Relaxed crystal structures

NiPtAl (P-62m), relaxed in r2SCAN:
{"group": "P-62m", "cell": {"a": 6.971, "c": 2.776}, "sites": [["Al", "1a", 0, 0, 0], ["Al", "2d", "1/3", "2/3", 0.5], ["Pt", "3f", 0.3712, 0, 0], ["Ni", "3g", 0.7109, 0, 0.5]]}
